Relaxed surfaces of CeC2Zr2N (P4/nmm)

Miller indices refer to the conventional cell with roughly a = 3.4 Å, c = 14.5 Å. A slab's termination, or an adsorbate's site, needn't be the most stable one. Unless it was free, the lattice is the bulk crystal's, which may come from another functional.

A (001) slab (4 C, 2 Ce, 2 N and 4 Zr atoms), relaxed in PBEsol:
12
Lattice="3.3696 0 0 0 3.3696 0 0 0 27.4425" pbc="T T F"
Ce 2.527 2.527 7.835
N 0.842 0.842 8.005
C 2.527 2.527 10.191
Zr 0.842 0.842 10.288
C 0.842 0.842 12.556
Zr 2.527 2.527 12.579
Zr 0.842 0.842 14.864
C 2.527 2.527 14.887
Zr 2.527 2.527 17.155
C 0.842 0.842 17.252
N 2.527 2.527 19.438
Ce 0.842 0.842 19.607

A (110) slab (20 C, 10 Ce, 10 N and 20 Zr atoms), relaxed in PBEsol:
60
Lattice="4.7653 0 0 0 14.4695 0 0 0 25.1106" pbc="T T F"
Ce 0 1.445 7.583
Ce 2.383 13.024 7.583
N 2.383 1.513 7.764
N 0 12.957 7.764
C 0 3.753 7.863
C 2.383 6.077 7.915
C 0 8.392 7.915
C 2.383 10.716 7.863
Zr 2.383 3.833 7.988
Zr 0 6.096 7.999
Zr 2.383 8.374 7.999
Zr 0 10.636 7.988
N 0 1.353 9.953
N 2.383 13.117 9.953
Ce 2.383 1.261 10.1
Ce 0 13.209 10.1
C 2.383 3.72 10.176
Zr 0 3.752 10.219
C 0 6.056 10.212
C 2.383 8.414 10.212
C 0 10.749 10.176
Zr 2.383 10.717 10.219
Zr 2.383 6.083 10.263
Zr 0 8.387 10.263
Ce 0 1.245 12.555
N 2.383 1.36 12.555
C 0 3.689 12.555
Zr 2.383 3.722 12.555
C 2.383 6.049 12.555
Zr 0 6.063 12.555
C 0 8.421 12.555
Zr 2.383 8.406 12.555
Zr 0 10.747 12.555
C 2.383 10.781 12.555
N 0 13.11 12.555
Ce 2.383 13.224 12.555
Zr 2.383 6.083 14.847
Zr 0 8.387 14.847
C 2.383 3.72 14.935
Zr 0 3.752 14.892
C 0 6.056 14.898
C 2.383 8.414 14.898
C 0 10.749 14.935
Zr 2.383 10.717 14.892
Ce 2.383 1.261 15.011
Ce 0 13.209 15.011
N 0 1.353 15.157
N 2.383 13.117 15.157
Zr 2.383 3.833 17.123
Zr 0 6.096 17.111
Zr 2.383 8.374 17.111
Zr 0 10.636 17.123
C 0 3.753 17.248
C 2.383 6.077 17.196
C 0 8.392 17.196
C 2.383 10.716 17.248
N 2.383 1.513 17.347
N 0 12.957 17.347
Ce 0 1.445 17.527
Ce 2.383 13.024 17.527

A (111) slab (20 C, 10 Ce, 10 N and 20 Zr atoms), relaxed in PBEsol:
60
Lattice="4.7653 0 0 2.3826 14.6643 0 0 0 26.9113" pbc="T T F"
Ce 4.765 1.487 7.528
N 2.383 1.564 7.78
C 4.765 3.607 8.224
Zr 2.383 3.669 8.376
C 2.383 5.885 8.695
Zr 4.765 5.878 8.777
C 4.765 8.125 9.102
Zr 2.383 8.1 9.183
C 2.383 10.394 9.457
Zr 4.765 10.311 9.57
Ce 2.383 12.695 9.555
N 4.765 12.609 9.734
N 4.765 0.815 9.758
Ce 2.383 0.681 9.919
C 2.383 3.116 10.496
Zr 4.765 3.165 10.551
C 4.765 5.422 10.943
Zr 2.383 5.447 11.004
C 2.383 7.74 11.368
Zr 4.765 7.709 11.414
C 4.765 10.04 11.746
Zr 2.383 10.007 11.785
N 2.383 12.394 11.951
Ce 4.765 12.466 12.089
Ce 4.765 0.266 12.388
N 2.383 0.388 12.386
Zr 2.383 2.707 12.819
C 4.765 2.677 12.817
C 2.383 5.003 13.243
Zr 4.765 5.017 13.248
Zr 2.383 7.324 13.663
C 4.765 7.339 13.668
Zr 4.765 9.635 14.093
C 2.383 9.664 14.094
N 4.765 11.954 14.526
Ce 2.383 12.075 14.524
Ce 4.765 14.54 14.822
N 2.383 14.612 14.96
Zr 4.765 2.334 15.126
C 2.383 2.302 15.165
Zr 2.383 4.632 15.498
C 4.765 4.601 15.543
Zr 4.765 6.894 15.907
C 2.383 6.92 15.968
Zr 2.383 9.177 16.36
C 4.765 9.226 16.415
Ce 4.765 11.66 16.992
N 2.383 11.526 17.154
N 4.765 14.397 17.177
Zr 2.383 2.031 17.341
Ce 2.383 14.311 17.357
C 4.765 1.948 17.454
Zr 4.765 4.242 17.728
C 2.383 4.217 17.809
Zr 2.383 6.463 18.134
C 4.765 6.456 18.216
Zr 4.765 8.672 18.535
C 2.383 8.735 18.688
N 4.765 10.778 19.131
Ce 2.383 10.854 19.384

A (112) slab (20 C, 10 Ce, 10 N and 20 Zr atoms), relaxed in PBEsol:
60
Lattice="4.7653 0 0 0 15.2339 0 0 0 28.343" pbc="T T F"
Ce 0 1.377 7.582
N 2.383 1.406 7.834
C 0 3.386 8.556
Zr 2.383 3.425 8.724
C 2.383 5.529 9.436
Zr 0 5.514 9.515
N 0 0.515 9.719
Ce 2.383 0.294 9.806
C 0 7.669 10.207
Zr 2.383 7.628 10.29
C 2.383 2.495 10.729
Zr 0 2.544 10.801
C 2.383 9.824 10.947
Zr 0 9.732 11.046
Ce 2.383 12.064 11.422
C 0 4.703 11.57
Zr 2.383 4.715 11.634
N 0 11.978 11.56
Ce 0 14.564 12.093
N 2.383 14.697 12.095
Zr 0 6.87 12.425
C 2.383 6.904 12.384
C 0 1.652 12.942
Zr 2.383 1.704 12.965
C 0 9.102 13.145
Zr 2.383 9.071 13.184
Zr 0 3.908 13.774
C 2.383 3.89 13.762
N 2.383 11.365 13.756
Ce 0 11.434 13.887
Ce 2.383 13.817 14.456
C 0 6.127 14.581
Zr 2.383 6.108 14.569
N 0 13.885 14.587
Zr 0 0.946 15.159
C 2.383 0.915 15.198
Zr 0 8.313 15.378
C 2.383 8.364 15.401
Zr 2.383 3.147 15.918
C 0 3.113 15.959
N 0 10.554 16.248
Ce 2.383 10.687 16.25
Zr 0 5.302 16.709
C 2.383 5.313 16.773
N 2.383 13.272 16.783
Ce 0 13.187 16.921
Zr 2.383 0.284 17.297
C 0 0.193 17.396
Zr 2.383 7.473 17.542
C 0 7.522 17.614
C 2.383 2.348 18.136
Zr 0 2.389 18.053
Ce 0 9.723 18.537
N 2.383 9.501 18.624
Zr 2.383 4.503 18.828
C 0 4.488 18.907
Zr 0 6.592 19.619
C 2.383 6.631 19.787
N 0 8.61 20.509
Ce 2.383 8.639 20.761
